Relaxed point defects in Pt3In7 (Im-3m)

Each is one defect in a periodic cell, named by the atoms that it adds and removes. Nearby atoms may have rearranged, and its site needn't be the most stable one. Unless it was free, the lattice is the bulk crystal's, which may come from another functional.

One Pt vacancy (In42Pt17), relaxed in PBEsol:
59
Lattice="0 -9.4469 0 -14.1704 4.7235 -4.7235 -28.3408 0 -18.8939" pbc="T T T"
In -37.823 -4.723 -21.299
Pt -33.078 -4.723 -20.356
In -36.245 -1.536 -20.43
In -36.245 1.536 -20.43
In -30.71 -4.723 -18.894
In -33.068 -2.361 -18.894
Pt -34.518 0 -18.894
Pt -31.593 0 -18.894
In -33.068 2.361 -18.894
In -26.779 -7.944 -17.391
Pt -33.078 -4.723 -17.432
In -26.779 -1.503 -17.391
In -29.877 -1.546 -17.348
In -29.877 1.546 -17.348
In -28.333 -4.723 -16.528
In -25.154 -6.277 -15.724
In -25.154 -3.17 -15.724
Pt -28.342 0 -15.63
Pt -26.864 -4.723 -14.17
In -28.333 -2.366 -14.17
Pt -23.621 -1.454 -14.17
In -25.978 0 -14.17
In -21.265 0 -14.17
Pt -23.621 1.454 -14.17
In -28.333 2.366 -14.17
In -22.075 -6.259 -12.635
In -25.154 -3.17 -12.617
In -22.075 -3.188 -12.635
In -25.154 3.17 -12.617
In -18.898 -4.723 -11.81
In -23.652 0 -11.766
In -17.367 -7.91 -10.984
In -20.456 -1.537 -10.984
In -17.367 -1.537 -10.984
In -20.456 1.537 -10.984
Pt -18.908 -6.185 -9.447
In -16.539 -4.723 -9.447
Pt -18.908 -3.262 -9.447
Pt -15.634 0 -9.447
Pt -14.172 -4.723 -7.988
In -17.367 -1.537 -7.91
In -17.367 1.537 -7.91
In -14.162 0 -7.089
In -15.706 -3.178 -6.269
In -15.706 3.178 -6.269
In -12.609 -6.226 -6.226
In -12.609 -3.221 -6.226
Pt -9.451 0 -6.177
In -9.482 -7.042 -4.723
Pt -8.052 -4.723 -4.723
In -9.482 -2.405 -4.723
In -11.808 0 -4.723
In -7.095 0 -4.723
Pt -9.451 0 -3.27
In -6.286 -6.26 -3.187
In -6.286 -3.187 -3.187
In -4.728 0 -2.361
Pt -0.001 -6.183 0
Pt -0.001 -3.264 0
